Relaxed crystal structures

ZrN (P63/mmc), no spin, relaxed in r2SCAN:
{"group": "P6_3/mmc", "cell": {"a": 3.215, "c": 10.795}, "sites": [["Zr", "2a", 0, 0, 0], ["Zr", "2c", "1/3", "2/3", 0.25], ["N", "4f", "1/3", "2/3", 0.6183]]}

Zr7TiN8 (Fm-3m), relaxed in r2SCAN:
{"group": "Fm-3m", "cell": {"a": 9.099}, "sites": [["Ti", "4a", 0, 0, 0], ["Zr", "4b", 0.5, 0.5, 0.5], ["Zr", "24d", 0, 0.25, 0.25], ["N", "24e", 0.2449, 0, 0], ["N", "8c", 0.25, 0.25, 0.25]]}

ZrNb2N (P4/nmm), relaxed in r2SCAN:
{"group": "P4/nmm", "origin": 2, "cell": {"a": 3.286, "c": 22.456}, "sites": [["Zr", "2c", 0.25, 0.25, 0.0528], ["Zr", "2c", 0.25, 0.25, 0.8458], ["N", "2c", 0.25, 0.25, 0.9497], ["N", "2c", 0.25, 0.25, 0.1495], ["Nb", "2c", 0.25, 0.25, 0.2462], ["Nb", "2c", 0.25, 0.25, 0.6853], ["Nb", "2c", 0.25, 0.25, 0.3886], ["Nb", "2c", 0.25, 0.25, 0.5358]]}
